Relaxed point defects in YAl3N4 (Cm)

Each is one defect in a periodic cell, named by the atoms that it adds and removes. Nearby atoms may have rearranged, and its site needn't be the most stable one. Unless it was free, the lattice is the bulk crystal's, which may come from another functional.

Zn in place of one Al atom (Al26N36Y9Zn, charge +1), loosely relaxed in r2SCAN:
72
Lattice="0 -9.8108 0 9.134 0 5.03 -8.633 -4.9054 5.0634" pbc="T T T"
N 0.12 -8.249 1.245
N 0.119 -1.565 1.243
N 0.128 -4.906 1.385
Al 1.834 -8.205 2.018
Al 1.833 -1.608 2.017
Al 1.847 -4.906 2.087
Al -1.324 -8.177 2.441
Al -1.324 -1.633 2.438
Al -1.36 -4.906 2.478
Al 4.446 -9.813 2.632
N -1.227 -9.812 3.408
N 4.713 -4.908 3.41
N 4.568 -8.1 3.473
N -1.275 -6.551 3.5
N -1.275 -3.262 3.5
N 4.567 -1.716 3.473
N 1.259 -8.195 3.85
N 1.257 -1.614 3.849
N -4.601 -9.811 3.939
N -4.529 -6.521 4.048
N 1.307 -4.905 3.96
N -4.533 -3.289 4.048
Al 0.388 -9.81 4.397
Al 6.2 -8.06 4.41
Al 0.416 -6.576 4.403
Al 6.337 -4.907 4.436
Al 0.415 -3.236 4.402
Al 6.2 -1.754 4.409
Al -5.467 -11.451 4.49
Al -5.465 -8.17 4.49
Al -5.514 -4.907 4.513
Y -2.69 -9.806 5.019
Y 3.091 -11.493 5.102
Y -8.606 -11.436 5.065
Y -8.604 -8.188 5.063
Y 3.093 -8.126 5.102
Y 3.256 -4.905 5.077
Y -2.634 -6.404 5.29
Y -2.638 -3.414 5.289
N 0.28 -12.899 6.4
N -2.568 -11.472 6.387
N 3.378 -9.81 6.36
N -2.568 -8.15 6.389
N 6.069 -8.187 6.441
N 0.28 -6.726 6.401
N 6.069 -1.625 6.443
N -5.84 -11.441 6.492
N 0.132 -9.811 6.486
N -5.839 -8.182 6.491
N 3.438 -6.514 6.453
N -5.747 -4.907 6.526
N 6.069 -4.905 6.488
N 3.436 -3.294 6.453
Zn -0.332 -4.906 6.838
Al -0.812 -11.417 7.104
Al 5.089 -9.811 7.087
Al -0.812 -8.205 7.105
N -2.352 -4.912 7.138
Al 5.143 -6.532 7.175
Al 5.14 -3.279 7.175
Al -4.108 -11.422 7.484
Al 1.928 -9.811 7.516
Al -4.108 -8.202 7.485
Al 1.948 -6.568 7.529
Al 1.947 -3.243 7.53
N 2.049 -11.435 8.502
N 2.052 -8.186 8.5
N 1.956 -4.907 8.543
N -1.781 -4.906 8.596
N -1.402 -11.445 8.967
N -1.402 -8.179 8.968
Y 0.21 -4.905 9.923

Zn in place of one Al atom (Al26N36Y9Zn, charge +3), loosely relaxed in r2SCAN:
72
Lattice="0 -9.8108 0 9.134 0 5.03 -8.633 -4.9054 5.0634" pbc="T T T"
Y 0.029 -9.785 0.066
N 0.112 -4.923 1.345
N 0.119 -1.657 1.341
N 0.116 -8.107 1.357
Al 1.796 -8.106 2.105
Al 1.817 -4.908 2.078
Al 1.803 -1.699 2.078
Al -1.385 -8.17 2.446
Al -1.384 -4.952 2.431
Al -1.409 -1.609 2.394
Al 4.235 -9.807 2.631
N 4.721 -8.2 3.339
N -1.423 -3.253 3.347
N -1.217 -9.815 3.394
N 4.673 -4.895 3.418
N 4.694 -1.594 3.384
N -1.301 -6.579 3.511
N 1.208 -4.9 3.932
N -4.814 -3.304 3.935
N 1.245 -1.668 3.917
N -4.612 -9.808 3.969
N 1.313 -8.186 3.959
N 7.154 -9.854 4.146
N -4.471 -6.551 4.087
Al 0.275 -3.269 4.196
Al 0.392 -9.829 4.423
Al 0.383 -6.573 4.444
Al -5.477 -8.178 4.519
Al 6.304 -8.199 4.475
Al 6.278 -4.923 4.463
Al 6.281 -1.668 4.526
Al -5.529 -11.333 4.593
Al -5.513 -5.061 4.574
Y -2.882 -13.075 5.017
Y -2.683 -9.668 4.994
Y 3.145 -4.94 5.043
Y 3.247 -8.169 5.079
Y 3.151 -1.703 5.054
Y -2.541 -6.253 5.283
N -1.132 -4.329 6.017
N -0.437 -3.232 6.074
N -2.657 -11.409 6.276
N 3.33 -9.852 6.357
N -2.544 -8.035 6.394
N 3.415 -6.544 6.434
N 3.475 -3.326 6.356
N -5.83 -11.429 6.546
N 0.072 -9.881 6.518
N -5.828 -8.187 6.525
N 5.994 -8.188 6.488
N 0.227 -6.758 6.481
N 6.056 -4.962 6.473
N -5.869 -4.914 6.526
N 5.989 -1.645 6.481
Al 5.197 -3.318 7.044
Al -1.009 -11.36 7.136
Al 5.036 -9.83 7.114
Al -0.849 -8.263 7.154
Al 5.116 -6.555 7.178
Al -4.091 -11.408 7.481
Al 1.888 -9.847 7.509
Al -4.073 -8.171 7.48
Al 1.949 -6.617 7.526
Zn -0.66 -5.421 7.576
Al 2.636 -3.309 7.938
N 2.055 -11.456 8.527
N 2.05 -8.22 8.51
N 2.048 -4.989 8.534
N -1.498 -11.473 8.957
N -1.462 -8.197 9.008
Y 0.453 -11.432 10.039
Y 0.493 -8.188 10.078

Zn in place of one Al atom (Al26N36Y9Zn, atomic moments summing to 0.8 μB), loosely relaxed in r2SCAN:
72
Lattice="0 -9.8108 0 9.134 0 5.03 -8.633 -4.9054 5.0634" pbc="T T T"
N 0.152 -8.165 1.339
N 0.136 -4.908 1.331
N 0.15 -1.655 1.331
Al 1.87 -8.151 2.085
Al 1.843 -4.905 2.075
Al 1.866 -1.66 2.078
Al -1.363 -8.128 2.389
Al -1.349 -4.907 2.439
Al -1.361 -1.688 2.39
N -1.244 -9.813 3.257
N 4.711 -8.172 3.409
N -1.229 -6.541 3.429
N 4.714 -4.907 3.423
N -1.232 -3.276 3.43
N 4.708 -1.638 3.416
N 1.361 -8.047 3.911
N 1.269 -4.904 3.939
N 1.347 -1.761 3.905
N -4.537 -9.81 3.996
N -4.616 -6.534 3.967
N 7.204 -6.549 3.972
N -4.618 -3.275 3.966
N 7.2 -3.261 3.973
Al -5.479 -11.433 4.481
Zn 0.482 -9.807 4.478
Al -5.479 -8.187 4.482
Al 6.318 -8.177 4.456
Al 0.406 -6.531 4.452
Al -5.513 -4.905 4.476
Al 6.321 -4.907 4.471
Al 0.4 -3.286 4.451
Al 6.315 -1.633 4.46
Y 3.209 -11.438 5.046
Y -2.544 -9.81 5.038
Y 3.196 -4.909 5.021
Y -2.702 -13.078 5.064
Y 3.226 -8.183 5.051
Y -2.699 -6.54 5.063
Y -8.612 -4.908 5.069
N -2.562 -11.421 6.401
N 3.36 -9.815 6.414
N -2.564 -8.196 6.402
N 3.352 -6.53 6.378
N -2.564 -4.905 6.401
N 3.351 -3.28 6.375
N -5.809 -11.431 6.497
N -5.807 -8.189 6.501
N 6.003 -8.163 6.48
N 0.097 -6.543 6.525
N -5.825 -4.907 6.512
N 6.019 -4.904 6.497
N 0.098 -3.267 6.525
N 6.009 -1.648 6.481
N 0.079 -9.81 6.687
Al 5.071 -9.812 7.134
Al 5.053 -6.529 7.123
Al -0.857 -4.905 7.15
Al 5.052 -3.277 7.121
Al -0.857 -11.443 7.177
Al -0.858 -8.177 7.178
Al -4.059 -11.437 7.493
Al 1.872 -9.811 7.511
Al -4.058 -8.184 7.498
Al 1.881 -6.544 7.493
Al -4.056 -4.906 7.499
Al 1.883 -3.268 7.495
N 2.041 -11.449 8.49
N 2.043 -8.173 8.489
N 2.003 -4.906 8.479
N -1.417 -4.905 9.021
Y 0.525 -11.447 10.071
Y 0.523 -8.184 10.065

Zn in place of one Al atom (Al26N36Y9Zn, charge +2, atomic moments summing to 0.7 μB), loosely relaxed in r2SCAN:
72
Lattice="0 -9.8108 0 9.134 0 5.03 -8.633 -4.9054 5.0634" pbc="T T T"
N 0.116 -8.251 1.235
N 0.114 -1.562 1.234
N 0.129 -4.907 1.391
Al 1.824 -8.199 2.013
Al 1.823 -1.613 2.012
Al 1.848 -4.906 2.091
Al -1.322 -8.183 2.439
Al -1.321 -1.628 2.438
Al -1.364 -4.906 2.468
Al 4.373 -9.809 2.671
N -1.241 -9.811 3.409
N 4.726 -4.907 3.398
N 4.581 -8.11 3.483
N -1.283 -6.553 3.493
N -1.284 -3.258 3.493
N 4.586 -1.702 3.48
N 1.25 -8.198 3.84
N 1.25 -1.611 3.84
N -4.59 -9.811 3.943
N -4.53 -6.523 4.047
N 1.303 -4.904 3.963
N -4.534 -3.288 4.046
Al 0.379 -9.81 4.39
Al 0.415 -6.579 4.389
Al 6.339 -4.908 4.44
Al 0.414 -3.232 4.39
Al -5.465 -11.444 4.492
Al -5.464 -8.178 4.492
Al 6.168 -7.997 4.477
Al -5.517 -4.907 4.511
Al 6.167 -1.823 4.483
Y -2.688 -9.813 5.037
Y 3.072 -11.493 5.107
Y -8.596 -11.426 5.066
Y -8.594 -8.198 5.066
Y 3.071 -8.129 5.11
Y 3.259 -4.907 5.069
Y -2.638 -6.402 5.246
Y -2.644 -3.412 5.243
N 0.282 -12.893 6.391
N -2.565 -11.509 6.385
N 3.374 -9.812 6.358
N 6.065 -8.185 6.446
N -2.564 -8.117 6.386
N 0.282 -6.731 6.393
N 3.441 -6.514 6.449
N 3.44 -3.296 6.446
N 6.066 -1.628 6.447
N -5.839 -11.444 6.494
N 0.124 -9.811 6.485
N -5.838 -8.179 6.494
N -5.751 -4.906 6.526
N 6.067 -4.906 6.483
Zn -0.227 -4.907 6.8
Al -0.81 -11.42 7.102
Al 5.08 -9.81 7.094
Al -0.809 -8.204 7.103
Al 5.137 -6.525 7.178
N -2.338 -4.907 7.245
Al 5.135 -3.287 7.179
Al -4.11 -11.426 7.477
Al 1.926 -9.813 7.517
Al -4.108 -8.198 7.477
Al 1.962 -6.572 7.536
Al 1.963 -3.24 7.536
N 2.055 -11.436 8.501
N 2.056 -8.189 8.499
N -1.723 -4.892 8.504
N 1.957 -4.907 8.541
N -1.401 -11.45 8.972
N -1.4 -8.173 8.973
Y 0.209 -4.905 9.923

V in place of one Y atom (Al27N36VY8, charge +2), loosely relaxed in r2SCAN:
72
Lattice="0 -9.8108 0 9.134 0 5.03 -8.633 -4.9054 5.0634" pbc="T T T"
N 0.116 -1.355 1.144
N 0.12 -8.445 1.151
N 0.149 -4.905 1.294
Al 1.894 -1.578 2.05
Al 1.897 -8.23 2.053
Al 1.847 -4.905 2.07
Al -1.381 -11.391 2.407
Al -1.382 -8.225 2.409
Al -1.345 -4.903 2.393
N -1.188 -6.575 3.349
N -1.188 -3.228 3.348
N -1.205 -9.808 3.407
N 4.714 -4.907 3.416
N 4.777 -8.191 3.476
N 4.773 -1.621 3.474
N 1.287 -8.182 3.873
N 1.286 -4.904 3.93
N 1.286 -1.625 3.869
N -4.638 -9.809 3.966
N -4.655 -6.512 3.997
N -4.655 -3.296 3.998
Al 0.403 -9.809 4.436
Al 0.414 -6.545 4.41
Al 0.414 -3.263 4.409
Al -5.523 -11.445 4.481
Al -5.522 -8.175 4.482
Al 6.362 -8.132 4.518
Al 6.331 -4.906 4.453
Al 6.356 -1.681 4.518
Al -5.53 -4.905 4.577
Y -2.697 -9.812 5.044
V 9.104 -9.797 5.019
Y 3.207 -8.15 5.043
Y -2.671 -6.52 5.039
Y 3.208 -4.907 5.042
Y -2.672 -3.294 5.038
Y 3.205 -1.661 5.043
Y -8.612 -11.481 5.056
Y -8.612 -8.145 5.057
N -2.566 -11.469 6.376
N 3.334 -9.811 6.36
N -2.567 -8.156 6.377
N 3.309 -6.511 6.44
N 3.307 -3.301 6.441
N -5.853 -11.474 6.513
N 0.101 -9.81 6.473
N 6.007 -8.167 6.498
N -5.855 -8.145 6.513
N 0.126 -6.546 6.503
N -2.487 -4.907 6.46
N 6.004 -4.903 6.493
N 0.126 -3.264 6.502
N 6.006 -1.64 6.496
N -5.743 -4.904 6.562
Al -0.859 -11.44 7.126
Al 5.029 -9.809 7.125
Al -0.859 -8.181 7.127
Al 5.035 -6.516 7.149
Al -0.765 -4.904 7.122
Al 5.034 -3.291 7.149
Al 1.826 -13.044 7.525
Al -4.026 -11.464 7.513
Al 1.858 -9.81 7.482
Al -4.027 -8.161 7.513
Al 1.828 -6.577 7.524
Al -3.993 -4.905 7.541
N 1.986 -11.427 8.49
N 1.985 -8.195 8.491
N 1.794 -4.906 8.745
N -1.394 -11.435 9.007
N -1.394 -8.185 9.008
N -1.158 -4.906 9.174

V in place of one Y atom (Al27N36VY8, atomic moments summing to 1.8 μB), loosely relaxed in r2SCAN:
72
Lattice="0 -9.8108 0 9.134 0 5.03 -8.633 -4.9054 5.0634" pbc="T T T"
N 0.133 -8.356 1.243
N 0.133 -1.455 1.244
N 0.151 -4.905 1.299
Al 1.835 -1.577 2.049
Al 1.835 -8.234 2.05
Al 1.845 -4.904 2.071
Al -1.328 -8.224 2.412
Al -1.326 -4.905 2.415
Al -1.328 -1.584 2.413
N -1.188 -6.562 3.385
N 4.719 -4.906 3.419
N -1.189 -3.247 3.385
N -1.225 -9.81 3.458
N 4.755 -8.188 3.454
N 4.755 -1.622 3.453
N 1.292 -8.184 3.922
N 1.289 -4.904 3.941
N 1.291 -1.625 3.921
N -4.648 -9.809 3.963
N -4.644 -6.522 3.982
N -4.645 -3.284 3.982
Al 0.412 -6.548 4.443
Al 0.411 -3.261 4.442
Al -5.531 -11.45 4.477
Al 0.395 -9.81 4.464
Al -5.529 -8.168 4.477
Al 6.369 -8.181 4.481
Al -5.559 -4.904 4.532
Al 6.343 -4.904 4.45
Al 6.369 -1.627 4.481
Y 3.222 -8.157 5.038
Y -2.681 -6.524 5.034
Y 3.216 -4.906 5.035
Y -2.683 -3.287 5.034
Y 3.221 -1.652 5.038
Y -8.616 -11.501 5.069
Y -2.721 -9.812 5.058
Y -8.615 -8.121 5.068
N -2.567 -11.466 6.386
N 3.343 -9.811 6.369
N -2.566 -8.157 6.386
N 3.336 -6.52 6.411
N -2.52 -4.906 6.419
N 3.334 -3.29 6.411
N -5.838 -11.464 6.517
N 0.101 -9.809 6.499
N -5.837 -8.156 6.517
N 6.016 -8.176 6.503
N 0.114 -6.543 6.498
N -5.759 -4.905 6.549
N 6.021 -4.903 6.494
N 0.114 -3.266 6.498
N 6.016 -1.632 6.502
Al -0.858 -11.446 7.132
Al 5.047 -9.809 7.123
Al -0.858 -8.174 7.133
Al 5.054 -6.528 7.136
Al 5.052 -3.278 7.136
Al -0.809 -4.904 7.159
Al -4.038 -11.465 7.51
Al 1.866 -9.81 7.494
Al -4.037 -8.157 7.511
Al 1.849 -6.537 7.518
Al -4.017 -4.905 7.516
Al 1.848 -3.273 7.519
N 1.993 -11.44 8.476
N 1.994 -8.18 8.476
N 1.87 -4.905 8.604
N -1.406 -11.443 9.006
N -1.406 -8.175 9.006
N -1.276 -4.903 9.071
V 0.479 -4.906 10.049

V in place of one Y atom (Al27N36VY8, charge -2, atomic moments summing to 3 μB), loosely relaxed in r2SCAN:
72
Lattice="0 -9.8108 0 9.134 0 5.03 -8.633 -4.9054 5.0634" pbc="T T T"
N 0.147 -4.905 1.242
N 0.152 -8.354 1.272
N 0.15 -1.457 1.275
Al 1.825 -8.247 2.035
Al 1.824 -4.903 2.032
Al 1.825 -1.563 2.034
Al -1.296 -8.229 2.393
Al -1.304 -4.903 2.377
Al -1.298 -1.579 2.396
N 4.724 -8.169 3.446
N -1.184 -6.551 3.367
N 4.687 -4.908 3.433
N -1.186 -3.255 3.371
N 4.724 -1.644 3.444
N -1.22 -9.808 3.472
N 1.299 -8.184 3.93
N 1.297 -4.905 3.916
N 1.299 -1.625 3.931
N -4.615 -9.807 3.959
N 7.168 -9.81 3.97
N -4.583 -6.542 3.993
N -4.586 -3.265 3.993
Al 0.412 -6.545 4.424
Al 0.412 -3.263 4.424
Al -5.503 -11.446 4.476
Al 0.406 -9.809 4.461
Al -5.506 -8.171 4.478
Al 6.363 -8.183 4.466
Al -5.505 -4.906 4.524
Al 6.326 -4.904 4.453
Al 6.362 -1.627 4.466
Y 3.216 -8.159 5.043
Y -2.632 -6.532 5.043
Y -2.636 -3.284 5.045
Y 3.219 -1.646 5.042
Y -2.71 -9.815 5.061
Y 3.199 -4.903 5.076
N -2.568 -11.457 6.397
N 3.373 -9.808 6.36
N -2.567 -8.172 6.395
N 3.338 -6.54 6.419
N -2.521 -4.909 6.407
N 3.335 -3.266 6.419
N -5.825 -11.46 6.504
N 0.11 -9.811 6.506
N -5.822 -8.16 6.507
N 6.022 -8.17 6.508
N 0.1 -6.547 6.457
N -5.729 -4.905 6.547
N 6.013 -4.902 6.495
N 0.1 -3.264 6.459
N 6.023 -1.638 6.507
Al -0.856 -11.456 7.142
Al 5.073 -9.809 7.116
Al -0.855 -8.166 7.142
Al 5.057 -6.537 7.139
Al 5.054 -3.267 7.14
Al -0.813 -4.906 7.221
Al -4.054 -11.457 7.508
Al 1.899 -9.808 7.493
Al -4.051 -8.168 7.509
Al -4.002 -4.906 7.524
Al 1.825 -6.521 7.574
Al 1.824 -3.283 7.575
N 2.048 -11.415 8.463
N 2.049 -8.203 8.462
N 2.07 -4.901 8.51
N -1.441 -11.426 8.999
N -1.441 -8.193 9
V 0.482 -4.91 9.849
Y 0.523 -11.588 10.045
Y 0.525 -8.032 10.045

V in place of one Y atom (Al27N36VY8, charge -1, atomic moments summing to 2.4 μB), loosely relaxed in r2SCAN:
72
Lattice="0 -9.8108 0 9.134 0 5.03 -8.633 -4.9054 5.0634" pbc="T T T"
N 0.126 -1.442 1.228
N 0.156 -8.316 1.336
N 0.146 -4.922 1.279
Al 1.807 -1.558 2.037
Al 1.847 -8.224 2.072
Al 1.832 -4.913 2.057
Al -1.319 -8.218 2.431
Al -1.318 -4.908 2.405
Al -1.312 -1.574 2.394
N 4.758 -8.189 3.445
N -1.197 -6.55 3.406
N 4.705 -4.902 3.43
N -1.193 -3.247 3.372
N -1.226 -9.812 3.475
N 4.734 -1.632 3.455
N 1.287 -4.903 3.934
N 1.286 -1.622 3.923
N -4.636 -9.806 3.964
N 1.307 -8.176 3.958
N -4.628 -6.537 3.979
N -4.635 -3.284 3.988
Al 0.402 -3.26 4.434
Al -5.523 -11.448 4.481
Al 0.399 -9.806 4.471
Al -5.529 -8.172 4.477
Al 6.394 -8.199 4.458
Al 0.41 -6.544 4.452
Al -5.555 -4.915 4.522
Al 6.337 -4.902 4.456
Al 6.362 -1.632 4.477
Y 3.242 -8.169 5.036
Y -2.68 -6.538 5.047
Y -2.671 -3.282 5.031
Y 3.205 -1.651 5.048
Y -2.721 -9.811 5.066
Y -8.609 -8.106 5.072
Y 3.203 -4.9 5.051
N -2.566 -11.464 6.386
N 3.354 -9.809 6.369
N -2.569 -8.165 6.403
N 3.349 -6.533 6.4
N -2.531 -4.908 6.403
N 3.315 -3.284 6.424
N -5.818 -11.46 6.525
N 0.101 -9.811 6.505
N -5.845 -8.155 6.512
N 6.027 -8.179 6.505
N 0.109 -6.545 6.497
N -5.752 -4.902 6.548
N 6.014 -4.903 6.5
N 0.097 -3.267 6.474
N 6.01 -1.635 6.505
Al -0.858 -11.452 7.137
Al 5.057 -9.812 7.123
Al -0.858 -8.175 7.145
Al 5.061 -6.537 7.133
Al 5.038 -3.274 7.139
Al -0.822 -4.9 7.174
Al -4.032 -11.461 7.515
Al 1.876 -9.809 7.495
Al -4.054 -8.16 7.513
Al 1.859 -6.546 7.51
Al -4.016 -4.91 7.515
Al 1.812 -3.292 7.568
N 2.023 -11.422 8.469
N 2.002 -8.184 8.471
N 1.934 -4.948 8.547
N -1.432 -11.428 8.996
N -1.409 -8.182 9.014
N -1.347 -4.934 9.032
V 0.489 -14.579 9.989
Y 0.515 -11.572 10.059

V in place of one Y atom (Al54N72VY17, charge +1, atomic moments summing to 0.9 μB), relaxed in r2SCAN:
144
Lattice="-6.4234 -3.2703 -10.0823 -5.9223 -11.4459 0.0111 -11.8447 6.5405 0.0223" pbc="T T T"
Y -12.324 -11.52 -10.053
Y -18.275 -9.802 -10.05
Y -12.329 -8.205 -10.068
Y -18.271 -6.532 -10.057
Y -18.246 -3.244 -10.057
Y -18.24 0.074 -10.048
N -12.203 -13.331 -8.847
N -18.13 1.885 -8.842
N -12.185 -9.861 -8.733
N -18.102 -8.164 -8.704
N -12.192 -6.56 -8.722
N -18.126 -4.891 -8.709
N -12.204 -3.278 -8.727
N -18.112 -1.585 -8.726
N -12.202 -0.004 -8.723
N -15.443 -9.813 -8.597
N -21.312 -8.174 -8.555
N -9.525 -8.185 -8.614
N -15.442 -6.537 -8.597
N -21.395 -4.931 -8.59
N -9.524 -4.905 -8.618
N -15.453 -3.264 -8.603
N -9.525 -1.641 -8.62
N -15.476 0.027 -8.607
Al -10.484 -9.822 -7.979
Al -16.398 -8.171 -7.965
Al -22.307 -6.594 -7.983
Al -10.489 -6.553 -7.981
Al -16.414 -4.902 -7.971
Al -10.505 -3.275 -7.982
Al -16.409 -1.624 -7.973
Al -10.494 0.003 -7.984
Al -16.39 1.693 -8.003
Al -7.77 -4.852 -7.665
Al -7.771 -1.692 -7.665
Al -13.674 -9.824 -7.629
Al -19.561 -8.17 -7.571
Al -13.677 -6.548 -7.613
Al -19.6 -4.903 -7.592
Al -13.685 -3.276 -7.614
Al -19.6 -1.622 -7.623
Al -13.681 0.002 -7.607
N -13.519 -11.496 -6.696
N -7.6 -6.493 -6.71
N -13.549 -8.196 -6.62
N -19.471 -6.53 -6.585
N -13.555 -4.914 -6.619
N -19.481 -3.25 -6.613
N -7.633 -3.27 -6.639
N -13.568 -1.637 -6.623
N -13.539 1.632 -6.615
N -5.125 -1.645 -6.175
N -16.982 1.652 -6.165
N -11.036 -9.821 -6.108
N -16.965 -8.173 -6.09
N -11.038 -6.547 -6.107
N -16.974 -4.897 -6.098
N -11.059 -3.274 -6.117
N -16.968 -1.627 -6.106
N -11.041 -0.009 -6.111
Al -11.927 -11.458 -5.634
Al -11.929 -8.184 -5.593
Al -17.852 -6.535 -5.573
Al -11.94 -4.914 -5.595
Al -17.857 -3.261 -5.592
Al -6.017 -3.266 -5.623
Al -11.946 -1.638 -5.599
Al -17.85 0.015 -5.624
Al -11.928 1.629 -5.586
Y -9.087 -6.537 -5.055
Y -9.092 0.002 -5.062
Y -9.131 -13.065 -5.005
Y -9.111 -9.825 -4.994
Y -15.042 -8.152 -4.991
Y -15.054 -4.907 -5.002
Y -9.135 -3.268 -5.027
Y -15.051 -1.663 -4.987
Y -15.06 1.633 -5.03
N -8.969 -8.163 -3.686
N -8.983 -4.912 -3.687
N -8.98 -1.622 -3.692
N -14.907 0 -3.675
N -8.975 1.629 -3.693
N -14.886 3.269 -3.678
N -8.916 -11.451 -3.61
N -14.938 -6.513 -3.609
N -6.308 -6.526 -3.593
N -14.947 -3.304 -3.608
N -6.293 -3.261 -3.577
N -12.254 -1.651 -3.554
N -6.287 -0.003 -3.58
N -12.227 1.626 -3.555
N -12.236 -8.173 -3.54
N -18.133 -6.542 -3.52
N -12.247 -4.91 -3.547
N -18.143 -3.264 -3.529
Al -7.264 -8.158 -2.939
Al -13.212 -6.529 -2.904
Al -19.046 -4.906 -2.887
Al -7.274 -4.898 -2.945
Al -13.218 -3.288 -2.907
Al -7.273 -1.632 -2.949
Al -13.201 -0.005 -2.931
Al -7.272 1.635 -2.945
Al -13.184 3.258 -2.928
Al -10.446 -8.173 -2.565
Al -10.465 -4.912 -2.571
Al -4.516 -3.261 -2.576
Al -10.466 -1.638 -2.578
Al -16.39 0.017 -2.566
Al -4.522 0 -2.574
Al -10.461 1.616 -2.578
Al -16.418 -6.558 -2.511
Al -16.427 -3.253 -2.513
N -10.274 -9.824 -1.574
N -10.34 -6.545 -1.574
N -4.408 -4.893 -1.597
N -10.343 -3.272 -1.587
N -16.282 -1.607 -1.562
N -4.352 -1.618 -1.578
N -10.332 -0.01 -1.589
N -10.348 3.241 -1.575
N -16.444 -4.904 -1.379
N -7.811 -8.16 -1.065
N -7.834 -4.902 -1.076
N -7.823 -1.636 -1.079
N -13.757 -0.008 -1.059
N -7.826 1.637 -1.074
N -13.732 3.258 -1.053
N -13.804 -6.519 -1.037
N -13.806 -3.29 -1.038
N -1.701 0.002 -0.958
Al -8.722 -6.534 -0.553
Al -8.724 -3.268 -0.56
Al -8.717 -0.004 -0.562
Al -8.729 3.261 -0.555
Al -8.675 -9.798 -0.527
Al -14.688 -4.903 -0.467
Al -14.656 -1.628 -0.542
Al -2.751 -1.647 -0.535
Al -14.639 1.631 -0.544
Y -5.892 -1.65 0.008
V -0.004 0.002 0
Y -5.888 1.63 0.005

Ni in place of one Al atom (Al26N36NiY9, charge -1, atomic moments summing to 1.8 μB), loosely relaxed in r2SCAN:
72
Lattice="0 -9.8108 0 9.134 0 5.03 -8.633 -4.9054 5.0634" pbc="T T T"
N 0.158 -8.128 1.288
N 0.147 -4.906 1.316
N 0.158 -1.683 1.288
Al 1.866 -8.135 2.044
Al 1.866 -1.672 2.044
Al 1.853 -4.904 2.058
Al -1.345 -8.153 2.38
Al -1.334 -4.908 2.434
Al -1.344 -1.662 2.38
N -1.261 -9.813 3.249
N 4.687 -8.188 3.429
N -1.221 -6.544 3.419
N 4.696 -4.908 3.438
N -1.222 -3.271 3.419
N 4.688 -1.628 3.428
N 1.346 -8.05 3.865
N 1.262 -4.9 3.929
N 1.344 -1.749 3.866
N -4.553 -9.81 3.998
N 7.203 -9.809 3.966
N 7.141 -6.566 3.992
N -4.596 -6.527 3.969
N -4.596 -3.281 3.969
N 7.142 -3.243 3.992
Ni 0.472 -9.806 4.184
Al 0.4 -6.533 4.437
Al 0.398 -3.271 4.437
Al -5.463 -11.445 4.503
Al -5.463 -8.176 4.503
Al 6.291 -8.185 4.478
Al -5.501 -4.905 4.478
Al 6.291 -4.905 4.485
Al 6.292 -1.624 4.477
Y 3.187 -11.432 5.049
Y -2.575 -9.811 5.017
Y 3.185 -8.192 5.049
Y 3.181 -4.909 5.026
Y -2.678 -6.548 5.065
Y -8.613 -4.905 5.061
Y -2.679 -3.267 5.066
N -2.556 -11.432 6.404
N 3.357 -9.813 6.426
N -2.557 -8.193 6.404
N 3.362 -6.536 6.379
N -2.558 -4.907 6.414
N 3.361 -3.28 6.378
N -5.783 -11.43 6.504
N -5.784 -8.189 6.504
N 6.003 -8.166 6.486
N 0.105 -6.547 6.535
N -5.818 -4.904 6.492
N 6.025 -4.905 6.507
N 0.105 -3.262 6.535
N 6.003 -1.645 6.485
N 0.086 -9.81 6.949
Al 5.076 -9.811 7.147
Al 5.063 -6.537 7.124
Al 5.062 -3.274 7.123
Al -0.875 -11.422 7.208
Al -0.876 -8.199 7.207
Al -0.852 -4.904 7.16
Al -4.041 -11.443 7.511
Al -4.042 -8.184 7.511
Al 1.898 -6.549 7.508
Al -4.062 -4.908 7.502
Al 1.897 -3.269 7.507
Al 1.883 -9.815 7.562
N 2.089 -11.474 8.516
N 2.088 -8.155 8.517
N 2.021 -4.909 8.48
Y 0.499 -11.425 10.022
Y 0.499 -8.197 10.023

Ni in place of one Al atom (Al26N36NiY9, charge +1, atomic moments summing to 3.5 μB), loosely relaxed in r2SCAN:
72
Lattice="0 -9.8108 0 9.134 0 5.03 -8.633 -4.9054 5.0634" pbc="T T T"
Y -0.008 -9.812 0.022
N 0.151 -4.91 1.338
N 0.185 -8.166 1.365
N 0.183 -1.649 1.363
Al 1.925 -8.174 2.015
Al 1.922 -1.637 2.015
Al 1.865 -4.906 2.072
Al -1.331 -8.14 2.437
Al -1.347 -4.907 2.437
Al -1.333 -1.672 2.437
N -1.204 -9.812 3.364
N -1.219 -6.531 3.445
N 4.725 -4.906 3.428
N -1.219 -3.282 3.444
N 4.68 -8.171 3.453
N 4.679 -1.642 3.453
N 1.23 -8.159 3.867
N -4.634 -6.536 3.95
N 1.304 -4.905 3.949
N -4.635 -3.274 3.95
N 1.23 -1.65 3.868
N -4.585 -9.809 3.964
Al -5.489 -11.437 4.471
Ni 0.393 -9.811 4.463
Al -5.491 -8.184 4.471
Al 6.31 -8.175 4.47
Al 0.368 -6.495 4.482
Al -5.516 -4.906 4.455
Al 6.33 -4.906 4.46
Al 0.368 -3.316 4.481
Al 6.309 -1.637 4.469
Y 3.147 -11.433 5.036
Y 3.147 -8.187 5.035
Y 3.24 -4.905 5.04
Y -2.724 -13.078 5.057
Y -2.648 -9.813 5.051
Y -8.615 -8.18 5.055
Y -2.723 -6.545 5.058
N -2.552 -11.446 6.399
N 3.376 -9.81 6.378
N -2.552 -8.179 6.4
N 3.362 -6.561 6.367
N -2.554 -4.906 6.408
N 3.361 -3.25 6.368
N -5.79 -11.439 6.511
N -5.791 -8.182 6.511
N 6.052 -8.175 6.504
N 0.122 -6.541 6.504
N -5.78 -4.906 6.502
N 6.023 -4.905 6.495
N 0.122 -3.271 6.505
N 6.051 -1.635 6.503
N 0.121 -9.811 6.596
Al 5.084 -9.811 7.116
Al 5.068 -6.549 7.116
Al -0.852 -4.906 7.148
Al 5.067 -3.26 7.116
Al -0.853 -11.46 7.152
Al -0.853 -8.162 7.152
Al -4.032 -11.438 7.51
Al 1.898 -9.81 7.517
Al -4.032 -8.185 7.51
Al 1.895 -6.542 7.502
Al -4.024 -4.905 7.527
Al 1.895 -3.268 7.502
N 2.027 -11.443 8.488
N 2.026 -8.177 8.488
N 1.988 -4.905 8.487
N -1.422 -11.456 9.017
N -1.42 -8.166 9.018
N -1.43 -4.905 9.016
Y 0.517 -11.449 10.082
